Relaxed structures: P63/mmc Mg(0001) on Pm-3n W(100)

15 cells of Mg(0001) on 5 of W(100), with [25-70] along [012]; the film is strained by +1.4% and −2.4% in the plane and +0.3% along its normal. The learned potential PET-MAD placed the film on the substrate, for up to three pairs of terminations. DFT then relaxed up to 6 Å on each side of the interface, with the rest of the substrate held and the rest of the film rigid, and the same atoms of each slab alone.

The interface (Mg75W100), relaxed in r2SCAN+rVV10:
175
Lattice="5.037 10.0741 0 -10.0741 5.037 0 0 0 38.4" pbc="T T F"
W -0.005 2.516 7.247
W -5.042 7.553 7.247
W -0.005 7.553 7.247
W -5.042 12.59 7.247
W -0.005 12.59 7.247
W -10.072 5.037 8.21
W -5.035 5.037 8.21
W 0.002 5.037 8.21
W -5.035 10.074 8.21
W 0.002 10.074 8.21
W -7.553 6.285 8.45
W -2.516 6.285 8.45
W 2.521 6.285 8.45
W -2.516 11.322 8.45
W 2.521 11.322 8.45
W -7.552 3.786 8.451
W -2.515 3.786 8.451
W -7.552 8.823 8.451
W -2.515 8.823 8.451
W 2.522 8.823 8.451
W 0 2.517 9.626
W -5.037 7.554 9.626
W 0 7.554 9.626
W -5.037 12.591 9.626
W 0 12.591 9.626
W -2.518 2.519 10.898
W -8.822 5.037 10.876
W -6.284 5.035 10.876
W -3.785 5.037 10.876
W -1.247 5.035 10.876
W 1.252 5.037 10.876
W -7.555 7.556 10.898
W -2.518 7.556 10.898
W 2.519 7.556 10.898
W -6.284 10.072 10.876
W -3.785 10.074 10.876
W -1.247 10.072 10.876
W 1.252 10.074 10.876
W 3.79 10.072 10.876
W -2.518 12.593 10.898
W -5.036 2.517 12.163
W 0.001 2.517 12.163
W -5.036 7.554 12.163
W 0.001 7.554 12.163
W -5.036 12.591 12.163
W 0 0 13.402
W -2.519 1.259 13.402
W -7.556 3.778 13.402
W -2.519 3.778 13.402
W -5.037 5.037 13.402
W 0 5.037 13.402
W -7.556 6.296 13.402
W -2.518 6.296 13.402
W 2.518 6.296 13.402
W -7.556 8.815 13.402
W -2.518 8.815 13.402
W 2.518 8.815 13.402
W -5.037 10.074 13.402
W 0 10.074 13.402
W -2.518 11.333 13.402
W -5.027 2.519 14.736
W -0.01 2.515 14.728
W -5.033 7.556 14.716
W -5.034 12.596 14.736
W -0.005 7.556 14.751
W -2.518 2.519 15.93
W -8.827 5.032 15.88
W -6.282 5.033 15.875
W -3.777 5.034 15.925
W -1.257 5.035 15.919
W 1.244 5.039 15.876
W -2.516 7.545 15.904
W -7.559 7.552 15.852
W 2.513 7.571 15.878
W -6.285 10.082 15.867
W -3.784 10.074 15.88
W -1.248 10.07 15.899
W 1.254 10.079 15.909
W 3.779 10.078 15.916
W -2.511 12.591 15.874
W -5.009 2.521 17.335
W -0.021 2.501 17.316
W -5.028 7.555 17.295
W -0.018 7.554 17.39
W -5.035 12.6 17.351
W -7.511 3.81 18.239
W -7.572 6.295 18.21
W 2.531 6.257 18.196
W -7.535 8.749 18.207
W 2.498 8.799 18.293
W -2.591 8.858 18.266
W -2.53 11.399 18.252
W -2.487 3.786 18.372
W 0.078 5.017 18.429
W -5.03 5.095 18.44
W -2.502 6.33 18.352
W -5.066 10.098 18.432
W -0.072 10.063 18.421
W 2.507 11.336 18.359
W -5.026 15.05 18.454
Mg -4.837 7.854 20.135
Mg 0.401 2.326 20.161
Mg -0.568 12.762 20.201
Mg -5.824 12.181 20.267
Mg 1.076 7.316 20.393
Mg -1.72 7.868 20.828
Mg -7.576 9.669 20.802
Mg -3.591 13.758 20.845
Mg -3.699 5.272 20.937
Mg -6.713 5.797 20.861
Mg 3.548 9.891 20.893
Mg -3.201 10.515 20.858
Mg -2.657 2.49 21.012
Mg -0.841 4.951 21.027
Mg 0.613 10.115 21.082
Mg 3.078 7.754 23.228
Mg -4.989 6.756 23.33
Mg -7.953 7.454 23.263
Mg -5.898 9.775 23.305
Mg -0.985 11.419 23.304
Mg -0.875 3.019 23.397
Mg -6.96 4.325 23.44
Mg -9.901 5.085 23.389
Mg 1.102 5.422 23.404
Mg 0.057 8.347 23.4
Mg -3.997 12.116 23.402
Mg -3.985 3.657 23.457
Mg -2.001 6.056 23.487
Mg -2.943 9.04 23.468
Mg 2.137 10.754 23.521
Mg 0.352 1.776 25.959
Mg -2.67 2.448 25.959
Mg -5.692 3.12 25.959
Mg -0.655 4.799 25.959
Mg -3.677 5.47 25.959
Mg -6.699 6.142 25.959
Mg 1.36 7.149 25.959
Mg -1.662 7.821 25.959
Mg -4.685 8.493 25.959
Mg -7.707 9.164 25.959
Mg 3.375 9.5 25.959
Mg 0.352 10.172 25.959
Mg -2.67 10.843 25.959
Mg -5.692 11.515 25.959
Mg -3.677 13.865 25.959
Mg -0.938 3.025 28.56
Mg -3.96 3.696 28.56
Mg -6.982 4.368 28.56
Mg -10.004 5.039 28.56
Mg 1.077 5.375 28.56
Mg -1.945 6.047 28.56
Mg -4.967 6.718 28.56
Mg -7.99 7.39 28.56
Mg 3.092 7.726 28.56
Mg 0.07 8.397 28.56
Mg -2.953 9.069 28.56
Mg -5.975 9.741 28.56
Mg 2.085 10.748 28.56
Mg -0.938 11.42 28.56
Mg -3.96 12.091 28.56
Mg 0.353 1.777 31.183
Mg -2.669 2.448 31.183
Mg -5.691 3.12 31.183
Mg -0.654 4.799 31.183
Mg -3.677 5.471 31.183
Mg -6.699 6.142 31.183
Mg 1.36 7.15 31.183
Mg -1.662 7.821 31.183
Mg -4.684 8.493 31.183
Mg -7.706 9.164 31.183
Mg 3.375 9.5 31.183
Mg 0.353 10.172 31.183
Mg -2.669 10.843 31.183
Mg -5.691 11.515 31.183
Mg -3.677 13.866 31.183

The strained slab of P63/mmc Mg(0001) alone (Mg75), relaxed in r2SCAN+rVV10:
75
Lattice="5.037 10.0741 0 -10.0741 5.037 0 0 0 24" pbc="T T F"
Mg 0.358 1.762 6.779
Mg -2.664 2.435 6.778
Mg -5.687 3.104 6.785
Mg -0.649 4.785 6.781
Mg -3.671 5.455 6.779
Mg -6.695 6.127 6.78
Mg 1.367 7.135 6.776
Mg -1.656 7.806 6.787
Mg -4.68 8.477 6.78
Mg -7.701 9.15 6.779
Mg 3.381 9.486 6.779
Mg 0.36 10.157 6.777
Mg -2.664 10.826 6.781
Mg -5.686 11.5 6.781
Mg -3.672 13.849 6.779
Mg -0.912 3.016 9.402
Mg -3.938 3.688 9.402
Mg -6.959 4.362 9.403
Mg -9.979 5.033 9.401
Mg 1.102 5.368 9.402
Mg -1.922 6.038 9.405
Mg -4.943 6.71 9.401
Mg -7.963 7.384 9.402
Mg 3.116 7.72 9.402
Mg 0.093 8.389 9.4
Mg -2.931 9.06 9.404
Mg -5.95 9.733 9.403
Mg 2.109 10.742 9.401
Mg -0.914 11.41 9.404
Mg -3.935 12.085 9.403
Mg 0.356 1.759 12
Mg -2.666 2.431 12
Mg -5.688 3.103 12
Mg -0.651 4.782 12
Mg -3.673 5.453 12
Mg -6.696 6.125 12
Mg 1.364 7.132 12
Mg -1.659 7.804 12
Mg -4.681 8.476 12
Mg -7.703 9.147 12
Mg 3.378 9.483 12
Mg 0.356 10.155 12
Mg -2.666 10.826 12
Mg -5.688 11.498 12
Mg -3.674 13.848 12
Mg -0.934 3.007 14.601
Mg -3.956 3.679 14.601
Mg -6.978 4.351 14.601
Mg -10.001 5.022 14.601
Mg 1.081 5.358 14.601
Mg -1.941 6.03 14.601
Mg -4.964 6.701 14.601
Mg -7.986 7.373 14.601
Mg 3.096 7.709 14.601
Mg 0.074 8.38 14.601
Mg -2.949 9.052 14.601
Mg -5.971 9.724 14.601
Mg 2.088 10.731 14.601
Mg -0.934 11.403 14.601
Mg -3.956 12.074 14.601
Mg 0.357 1.76 17.224
Mg -2.665 2.431 17.224
Mg -5.688 3.103 17.224
Mg -0.651 4.782 17.224
Mg -3.673 5.454 17.224
Mg -6.695 6.125 17.224
Mg 1.364 7.133 17.224
Mg -1.658 7.804 17.224
Mg -4.68 8.476 17.224
Mg -7.702 9.147 17.224
Mg 3.379 9.483 17.224
Mg 0.357 10.155 17.224
Mg -2.665 10.826 17.224
Mg -5.688 11.498 17.224
Mg -3.673 13.849 17.224

The interface (Mg75W100), relaxed in r2SCAN+rVV10:
175
Lattice="5.037 10.0741 0 -10.0741 5.037 0 0 0 38.4" pbc="T T F"
W -2.518 2.518 7.599
W -7.554 7.556 7.599
W -2.518 7.556 7.599
W 2.52 7.556 7.599
W -2.518 12.592 7.599
W -8.803 5.031 7.722
W -6.287 5.04 7.719
W -3.766 5.031 7.722
W -1.25 5.04 7.719
W 1.271 5.031 7.722
W -6.287 10.077 7.719
W -3.766 10.068 7.722
W -1.25 10.077 7.719
W 1.271 10.068 7.722
W 3.787 10.077 7.719
W 0 2.517 8.583
W -5.037 7.554 8.583
W 0 7.554 8.583
W -5.037 12.591 8.583
W 0 12.591 8.583
W -2.519 1.267 10.051
W -2.516 3.767 10.05
W -10.072 5.037 10.056
W -5.035 5.037 10.056
W 0.002 5.037 10.056
W -7.556 6.304 10.051
W -2.519 6.304 10.051
W 2.518 6.304 10.051
W -7.553 8.803 10.05
W -2.516 8.803 10.05
W 2.521 8.803 10.05
W -5.035 10.074 10.056
W 0.002 10.074 10.056
W -2.519 11.341 10.051
W -2.516 13.841 10.05
W -5.036 2.519 11.223
W 0.001 2.518 11.223
W -5.036 7.555 11.223
W 0.001 7.556 11.223
W -5.036 12.592 11.223
W -2.518 2.518 12.526
W -8.815 5.037 12.526
W -6.296 5.037 12.526
W -3.778 5.037 12.526
W -1.259 5.037 12.526
W 1.259 5.037 12.526
W -7.556 7.556 12.526
W -2.519 7.556 12.526
W 2.518 7.556 12.526
W -6.296 10.074 12.526
W -3.778 10.074 12.526
W -1.259 10.074 12.526
W 1.259 10.074 12.526
W 3.778 10.074 12.526
W -2.518 12.593 12.526
W -5.045 12.596 13.75
W -5.035 2.521 13.753
W -0.001 2.516 13.766
W -5.039 7.554 13.762
W 0.004 7.556 13.759
W -5.04 5.038 15.04
W -0.002 5.038 15.038
W -7.561 6.297 15.05
W -2.516 8.802 15.019
W -5.057 10.07 15.023
W 0.013 10.079 15.027
W -2.523 11.346 15.017
W -2.518 1.266 15.069
W -2.516 3.776 15.053
W -2.519 6.303 15.056
W 2.513 6.303 15.07
W -7.558 8.807 15.055
W 2.52 8.81 15.081
W 5.032 10.071 15.054
W -2.523 13.846 15.053
W -5.038 2.526 16.269
W -0.001 2.516 16.296
W -5.035 7.549 16.287
W 0.003 7.558 16.28
W -5.049 12.59 16.274
W -3.76 10.076 17.384
W -1.27 10.076 17.42
W -8.845 4.999 17.536
W -6.304 5.011 17.515
W 1.295 5.028 17.511
W -3.777 5.073 17.513
W -1.237 5.076 17.508
W -2.516 2.555 17.605
W -7.569 7.514 17.589
W -2.535 7.6 17.644
W -6.248 10.047 17.592
W 1.22 10.092 17.582
W 3.747 10.073 17.571
W -2.508 12.553 17.625
W 2.508 7.531 17.651
W -5.012 2.543 18.719
W -5.1 7.568 18.741
W -0.015 7.606 18.727
W -5.026 12.555 18.693
W -0.013 2.515 18.754
Mg -2.431 4.101 20.074
Mg -7.654 6.003 20.067
Mg -7.516 8.684 20.076
Mg 2.227 8.826 20.139
Mg -2.59 1.395 20.171
Mg -5.035 5.117 20.22
Mg 0.185 5.189 20.164
Mg -4.119 10.012 20.169
Mg -0.701 10.08 20.229
Mg 3.063 6.276 20.323
Mg 4.936 9.896 20.312
Mg -2.526 7.098 20.39
Mg -2.569 13.02 20.377
Mg -4.921 2.551 21.51
Mg -0.126 2.69 21.547
Mg 0.202 7.53 21.788
Mg -5.424 7.704 21.927
Mg 2.146 4.736 22.921
Mg -3.581 5.636 22.94
Mg -6.293 4.555 23.04
Mg -2.45 8.59 23.033
Mg -4.907 10.64 23.038
Mg -4.097 13.657 22.987
Mg -0.854 5.152 23.104
Mg 2.961 7.734 23.073
Mg 0.766 10.102 23.051
Mg 3.797 10.535 23.071
Mg -1.984 11.518 23.083
Mg -2.747 2.809 23.16
Mg -8.242 6.645 23.173
Mg -0.116 1.999 25.629
Mg -5.489 3.007 25.629
Mg -2.467 4.014 25.629
Mg -7.84 5.021 25.629
Mg 0.555 5.021 25.629
Mg -4.817 6.029 25.629
Mg -1.795 7.036 25.629
Mg -7.168 8.044 25.629
Mg 1.227 8.044 25.629
Mg -4.146 9.051 25.629
Mg 4.249 9.051 25.629
Mg -1.124 10.059 25.629
Mg -6.497 11.066 25.629
Mg 1.899 11.066 25.629
Mg -3.474 12.073 25.629
Mg -1.364 0.709 28.231
Mg -3.715 2.724 28.231
Mg -0.693 3.731 28.231
Mg -6.066 4.739 28.231
Mg 2.329 4.739 28.231
Mg -3.043 5.746 28.231
Mg -8.416 6.753 28.231
Mg -0.021 6.753 28.231
Mg -5.394 7.761 28.231
Mg 3.001 7.761 28.231
Mg -2.372 8.768 28.231
Mg 0.65 9.776 28.231
Mg -4.722 10.783 28.231
Mg -1.7 11.791 28.231
Mg -4.051 13.805 28.231
Mg -0.117 2 30.853
Mg -5.489 3.007 30.853
Mg -2.467 4.015 30.853
Mg -7.84 5.022 30.853
Mg 0.555 5.022 30.853
Mg -4.818 6.029 30.853
Mg -1.796 7.037 30.853
Mg -7.168 8.044 30.853
Mg 1.227 8.044 30.853
Mg -4.146 9.052 30.853
Mg 4.249 9.052 30.853
Mg -1.124 10.059 30.853
Mg -6.497 11.066 30.853
Mg 1.898 11.066 30.853
Mg -3.475 12.074 30.853
